Relaxed surfaces of InGaS3 (Cmc21)

Miller indices refer to the conventional cell with roughly a = 3.8 Å, b = 19.0 Å, c = 6.2 Å. A slab's termination, or an adsorbate's site, needn't be the most stable one. Unless it was free, the lattice is the bulk crystal's, which may come from another functional.

A (010) slab (4 Ga, 4 In and 12 S atoms), relaxed in r2SCAN+rVV10:
20
Lattice="3.7634 0 0 0 6.1572 0 0 0 31.0891" pbc="T T F"
S 0 6.077 7.178
S 1.882 2.939 7.896
Ga 1.882 5.156 8.146
In 0 1.742 9.126
S 1.882 0.15 10.171
S 0 3.222 11.301
In 1.882 4.821 12.337
Ga 0 2.082 13.335
S 0 6.019 13.562
S 1.882 3.01 14.295
S 1.882 6.089 16.794
S 0 2.941 17.527
Ga 0 5.161 17.754
In 1.882 1.742 18.752
S 0 0.144 19.788
S 1.882 3.228 20.918
In 0 4.82 21.963
Ga 1.882 2.078 22.943
S 1.882 6.018 23.193
S 0 2.999 23.911
